Relaxed structures: I4/m Ti4O5(100) on I-4 BPO4(100)

1 cell of Ti4O5(100) on 1 of BPO4(100), with [001] along [010]; the film is strained by +4.0% and +0.9% in the plane and −1.0% along its normal. The learned potential PET-MAD placed the film on the substrate, for up to three pairs of terminations. DFT then relaxed up to 6 Å on each side of the interface, with the rest of the substrate held and the rest of the film rigid, and the same atoms of each slab alone.

The interface (9 B, 56 O, 9 P and 16 Ti atoms), relaxed in r2SCAN+rVV10:
90
Lattice="4.3084 0 0 0 6.6485 0 0 0 46.08" pbc="T T F"
O 2.772 2.576 6.882
O 0.926 0.884 7.487
P 2.16 1.774 7.917
B 0.087 0.277 8.375
O 3.114 0.647 8.578
O 0.59 5.855 9.105
O 1.556 2.471 9.184
O 3.186 4.144 9.594
B 2.149 3.299 10.189
P 4.288 4.974 10.231
O 1.113 4.141 10.816
O 2.775 2.506 11.263
O 3.686 5.829 11.347
O 1.037 0.816 11.762
B 4.308 0 12.39
P 2.155 1.666 12.38
O 3.267 0.819 13.007
O 0.619 5.829 13.429
O 1.535 2.505 13.5
O 3.196 4.143 13.922
B 2.154 3.324 14.542
P 0 4.986 14.542
O 1.113 4.143 15.161
O 2.773 2.505 15.583
O 3.689 5.829 15.655
O 1.042 0.819 16.077
B 0 0 16.696
P 2.154 1.662 16.696
O 3.267 0.819 17.315
O 0.619 5.829 17.737
O 1.535 2.505 17.809
O 3.196 4.143 18.231
B 2.154 3.324 18.85
P 0 4.986 18.85
O 1.113 4.143 19.47
O 2.773 2.505 19.892
O 3.689 5.829 19.963
O 1.042 0.819 20.385
B 4.296 0.007 21.019
P 2.153 1.666 21
O 3.261 0.822 21.626
O 1.57 2.549 22.097
O 0.584 5.895 22.115
O 3.466 3.939 22.593
B 2.295 3.252 23.155
P 0.154 4.914 23.209
O 1.434 4.267 23.701
O 2.699 2.316 24.176
O 3.878 5.521 24.52
O 0.988 0.637 24.871
P 1.864 1.837 25.381
B 0.365 6.214 25.494
O 0.916 2.932 25.826
O 2.816 1.286 26.412
O 0.521 5.793 26.758
Ti 0.579 3.801 27.536
O 2.907 3.809 27.609
Ti 3.001 1.896 28.307
O 0.74 1.979 28.255
Ti 0.521 0.109 28.75
O 2.727 6.519 28.788
O 0.75 4.701 29.326
Ti 2.977 4.601 29.468
O 2.882 2.633 30.135
O 0.774 0.546 30.729
Ti 2.963 0.625 30.712
Ti 0.483 5.207 31.393
O 2.659 5.367 31.398
Ti 2.958 3.449 31.953
O 0.755 3.237 32.058
Ti 0.702 1.223 32.686
O 2.834 1.41 32.653
O 0.613 5.988 33.314
Ti 0.521 4.098 33.936
O 2.702 3.912 33.969
Ti 2.567 1.89 34.64
O 0.471 2.118 34.577
Ti 0.731 0.154 35.173
O 2.829 6.621 35.283
O 0.67 4.783 35.845
Ti 2.841 4.656 35.951
O 2.719 2.684 36.481
O 0.466 0.637 37.228
Ti 2.594 0.796 37.256
Ti 0.377 5.236 37.725
O 2.594 5.455 37.944
Ti 2.705 3.403 38.255
O 0.552 3.521 38.681
Ti 0.796 1.613 38.914
O 2.814 1.583 39.201

The slab of I-4 BPO4(100) alone (9 B, 36 O and 9 P atoms), relaxed in r2SCAN+rVV10:
54
Lattice="4.3084 0 0 0 6.6485 0 0 0 33.6" pbc="T T F"
O 2.772 2.576 6.986
O 0.926 0.884 7.59
P 2.16 1.774 8.021
B 0.087 0.277 8.479
O 3.114 0.647 8.681
O 0.59 5.855 9.209
O 1.556 2.471 9.287
O 3.186 4.144 9.698
B 2.149 3.299 10.292
P 4.288 4.974 10.335
O 1.113 4.141 10.92
O 2.775 2.506 11.366
O 3.686 5.829 11.45
O 1.037 0.816 11.866
B 4.308 0 12.493
P 2.155 1.666 12.483
O 3.267 0.819 13.11
O 0.619 5.829 13.533
O 1.535 2.505 13.604
O 3.196 4.143 14.026
B 2.154 3.324 14.645
P 0 4.986 14.645
O 1.113 4.143 15.264
O 2.773 2.505 15.687
O 3.689 5.829 15.758
O 1.042 0.819 16.18
B 0 0 16.799
P 2.154 1.662 16.799
O 3.267 0.819 17.419
O 0.619 5.829 17.841
O 1.535 2.505 17.912
O 3.196 4.143 18.334
B 2.154 3.324 18.954
P 0 4.986 18.954
O 1.113 4.143 19.573
O 2.773 2.505 19.995
O 3.689 5.829 20.066
O 1.042 0.819 20.488
B 0 0.002 21.105
P 2.153 1.667 21.116
O 3.272 0.819 21.734
O 0.625 5.832 22.148
O 1.529 2.511 22.227
O 3.197 4.143 22.673
B 2.16 3.299 23.304
P 0.022 4.974 23.262
O 1.123 4.145 23.901
O 2.756 2.465 24.299
O 3.718 5.852 24.39
O 1.206 0.629 24.899
B 4.231 0.27 25.123
P 2.151 1.762 25.565
O 3.392 0.89 26
O 1.526 2.563 26.59

The strained slab of I4/m Ti4O5(100) alone (20 O and 16 Ti atoms), relaxed in r2SCAN+rVV10:
36
Lattice="4.3084 0 0 0 6.6485 0 0 0 25.6" pbc="T T F"
O 0.497 5.764 6.728
O 2.665 3.783 7.155
Ti 0.384 4.017 7.3
O 0.545 2.009 7.681
Ti 2.762 1.963 8.02
Ti 0.511 0.102 8.283
O 2.704 6.569 8.448
Ti 2.848 4.581 9.026
O 0.651 4.737 9.127
O 2.753 2.716 9.8
O 0.544 0.563 10.363
Ti 2.682 0.768 10.362
O 2.639 5.419 10.985
Ti 0.423 5.228 11.13
O 0.693 3.256 11.713
Ti 2.889 3.492 11.656
O 2.785 1.45 12.32
Ti 0.653 1.264 12.353
O 0.564 6.028 12.981
O 2.654 3.952 13.636
Ti 0.472 4.139 13.603
O 0.422 2.158 14.245
Ti 2.518 1.931 14.307
Ti 0.682 0.195 14.84
O 2.78 0.013 14.95
O 0.621 4.824 15.512
Ti 2.793 4.696 15.618
O 2.67 2.724 16.148
O 0.417 0.677 16.895
Ti 2.545 0.836 16.924
Ti 0.328 5.276 17.392
O 2.545 5.495 17.611
Ti 2.656 3.443 17.922
O 0.504 3.561 18.348
Ti 0.748 1.654 18.581
O 2.765 1.623 18.868

The interface (9 B, 56 O, 9 P and 16 Ti atoms), relaxed in r2SCAN+rVV10:
90
Lattice="4.3084 0 0 0 6.6485 0 0 0 46.08" pbc="T T F"
O 2.772 2.576 6.95
O 0.926 0.884 7.555
P 2.16 1.774 7.985
B 0.087 0.277 8.443
O 3.114 0.647 8.646
O 0.59 5.855 9.173
O 1.556 2.471 9.252
O 3.186 4.144 9.662
B 2.149 3.299 10.257
P 4.288 4.974 10.299
O 1.113 4.141 10.884
O 2.775 2.506 11.331
O 3.686 5.829 11.415
O 1.037 0.816 11.83
P 2.155 1.666 12.448
B 4.308 0 12.458
O 3.267 0.819 13.075
O 0.619 5.829 13.497
O 1.535 2.505 13.568
O 3.196 4.143 13.991
B 2.154 3.324 14.61
P 0 4.986 14.61
O 1.113 4.143 15.229
O 2.773 2.505 15.651
O 3.689 5.829 15.722
O 1.042 0.819 16.145
B 0 0 16.764
P 2.154 1.662 16.764
O 3.267 0.819 17.383
O 0.619 5.829 17.805
O 1.535 2.505 17.877
O 3.196 4.143 18.299
B 2.154 3.324 18.918
P 0 4.986 18.918
O 1.113 4.143 19.538
O 2.773 2.505 19.96
O 3.689 5.829 20.031
O 1.042 0.819 20.453
P 2.158 1.66 21.08
B 0.006 6.644 21.07
O 3.277 0.813 21.694
O 0.629 5.809 22.097
O 1.538 2.498 22.203
O 3.197 4.117 22.593
B 2.159 3.319 23.24
P 4.303 4.977 23.213
O 1.114 4.146 23.86
O 2.779 2.539 24.307
O 3.689 5.822 24.324
O 1.054 0.807 24.738
P 2.106 1.708 25.41
B 0.088 6.552 25.387
O 3.267 0.824 25.998
O 1.473 2.553 26.51
Ti 1.01 4.941 27.041
O 3.318 4.712 27.149
O 1.41 6.618 27.917
Ti 3.619 6.602 27.897
Ti 1.245 1.802 28.506
O 3.473 2.01 28.513
O 1.316 3.816 29.028
Ti 3.461 4.086 29.069
O 3.53 5.956 29.781
Ti 3.684 1.212 30.396
O 1.479 1.375 30.433
O 3.646 3.176 30.995
Ti 1.536 3.394 31.127
Ti 3.375 5.134 31.613
O 1.268 5.363 31.729
O 3.481 0.523 32.328
Ti 1.297 0.691 32.362
O 1.394 2.594 32.99
Ti 1.486 4.484 33.611
O 3.612 4.67 33.645
Ti 3.713 0.05 34.328
O 1.496 6.497 34.254
Ti 1.221 1.793 34.837
O 3.429 2 34.904
O 1.347 3.774 35.586
Ti 3.484 3.947 35.591
O 3.602 5.89 36.181
Ti 3.698 1.15 36.814
O 1.505 1.259 36.83
O 3.655 3.108 37.53
Ti 1.526 3.269 37.644
Ti 3.532 5.115 37.926
O 1.422 5.173 38.27
Ti 1.357 0.561 38.635
O 3.59 0.328 38.723
O 1.466 2.259 39.227

The strained slab of I4/m Ti4O5(100) alone (20 O and 16 Ti atoms), relaxed in r2SCAN+rVV10:
36
Lattice="4.3084 0 0 0 6.6485 0 0 0 25.6" pbc="T T F"
O 3.563 4.561 6.749
Ti 1.399 4.49 7.035
O 1.452 6.46 7.287
Ti 3.694 6.375 7.66
O 3.52 1.716 7.937
Ti 1.288 1.649 8.098
Ti 3.858 3.63 8.542
O 1.685 3.644 8.782
O 3.68 5.631 9.428
Ti 3.823 0.99 9.935
O 1.673 1.163 10.055
O 3.83 2.991 10.594
Ti 1.737 3.151 10.794
Ti 3.604 4.912 11.29
O 1.496 5.134 11.361
O 3.72 0.296 11.958
Ti 1.546 0.459 11.996
O 1.632 2.367 12.62
Ti 1.724 4.257 13.241
O 3.851 4.443 13.275
O 1.734 6.27 13.884
Ti 3.952 6.471 13.958
Ti 1.459 1.566 14.467
O 3.668 1.773 14.534
O 1.586 3.547 15.216
Ti 3.722 3.72 15.221
O 3.841 5.662 15.811
Ti 3.936 0.923 16.444
O 1.744 1.032 16.46
O 3.894 2.881 17.16
Ti 1.764 3.042 17.274
Ti 3.771 4.888 17.556
O 1.66 4.946 17.9
Ti 1.596 0.334 18.265
O 3.829 0.101 18.352
O 1.704 2.032 18.857

The interface (9 B, 56 O, 9 P and 16 Ti atoms), relaxed in r2SCAN+rVV10:
90
Lattice="4.3084 0 0 0 6.6485 0 0 0 46.08" pbc="T T F"
O 2.772 2.576 6.723
O 0.926 0.884 7.328
P 2.16 1.774 7.758
B 0.087 0.277 8.217
O 3.114 0.647 8.419
O 0.59 5.855 8.946
O 1.556 2.471 9.025
O 3.186 4.144 9.435
B 2.149 3.299 10.03
P 4.288 4.974 10.072
O 1.113 4.141 10.657
O 2.775 2.506 11.104
O 3.686 5.829 11.188
O 1.037 0.816 11.604
B 4.308 0 12.231
P 2.155 1.666 12.221
O 3.267 0.819 12.848
O 1.535 2.505 13.341
O 0.619 5.829 13.27
O 3.196 4.143 13.764
B 2.154 3.324 14.383
P 0 4.986 14.383
O 1.113 4.143 15.002
O 2.773 2.505 15.424
O 3.689 5.829 15.496
O 1.042 0.819 15.918
B 0 0 16.537
P 2.154 1.662 16.537
O 3.267 0.819 17.157
O 1.535 2.505 17.65
O 0.619 5.829 17.579
O 3.196 4.143 18.072
B 2.154 3.324 18.691
P 0 4.986 18.691
O 1.113 4.143 19.311
O 2.773 2.505 19.733
O 3.689 5.829 19.804
O 1.042 0.819 20.226
B 4.308 0.001 20.849
P 2.154 1.664 20.849
O 3.269 0.819 21.472
O 0.619 5.842 21.902
O 1.529 2.52 21.954
O 3.219 4.129 22.382
B 2.168 3.32 22.995
P 0.012 4.985 23.019
O 1.145 4.154 23.636
O 2.783 2.472 24.009
O 3.695 5.785 24.163
O 1.043 0.774 24.534
P 2.076 1.731 25.156
B 0.012 6.626 25.183
O 3.231 0.851 25.772
O 1.47 2.63 26.181
Ti 1.353 4.435 27.09
O 3.562 4.436 27.071
Ti 3.818 6.448 27.438
O 1.575 6.273 27.808
O 3.725 1.627 28.437
Ti 3.779 3.471 28.798
O 1.598 3.743 28.941
O 3.784 5.625 29.443
Ti 1.705 5.743 29.741
Ti 3.568 0.842 30.272
O 1.464 1.067 30.324
O 3.636 2.898 30.836
Ti 1.444 3.071 30.892
O 1.544 4.97 31.576
Ti 1.699 0.227 32.201
O 3.797 0.4 32.224
O 1.663 2.216 32.794
Ti 3.865 2.423 32.897
Ti 1.407 4.179 33.423
O 3.611 4.394 33.525
O 1.494 6.215 34.13
Ti 3.626 6.402 34.164
O 3.721 1.607 34.778
Ti 3.852 3.504 35.359
O 1.662 3.663 35.45
O 3.841 5.522 36.011
Ti 1.724 5.661 36.153
Ti 3.628 0.839 36.733
O 1.485 0.994 36.688
O 3.786 2.926 37.322
Ti 1.64 2.962 37.445
O 1.661 4.787 38.005
Ti 1.693 0.018 38.485
O 3.817 0.083 38.753
Ti 3.711 1.975 39.026
O 1.596 1.995 39.279

The strained slab of I4/m Ti4O5(100) alone (20 O and 16 Ti atoms), relaxed in r2SCAN+rVV10:
36
Lattice="4.3084 0 0 0 6.6485 0 0 0 25.6" pbc="T T F"
O 3.663 4.522 6.708
Ti 1.628 4.507 6.925
O 1.507 6.393 7.195
Ti 3.656 6.566 7.492
O 3.588 1.772 7.921
O 1.379 3.571 8.617
Ti 3.515 3.607 8.564
Ti 1.596 5.618 9.206
O 3.746 5.525 9.294
Ti 3.634 0.89 9.732
O 1.514 0.973 9.984
O 3.668 2.847 10.521
Ti 1.558 3.049 10.536
O 1.576 4.952 11.194
O 3.753 0.35 11.828
Ti 1.637 0.15 11.898
O 1.632 2.138 12.428
Ti 3.834 2.345 12.531
Ti 1.376 4.101 13.057
O 3.58 4.316 13.159
O 1.463 6.137 13.765
Ti 3.595 6.324 13.798
O 3.69 1.53 14.412
Ti 3.82 3.426 14.993
O 1.631 3.585 15.084
O 3.81 5.444 15.645
Ti 1.693 5.583 15.787
O 1.454 0.916 16.322
Ti 3.597 0.761 16.366
O 3.755 2.848 16.956
Ti 1.609 2.885 17.079
O 1.63 4.709 17.639
Ti 1.662 6.589 18.119
O 3.786 0.005 18.387
Ti 3.68 1.897 18.66
O 1.565 1.918 18.913
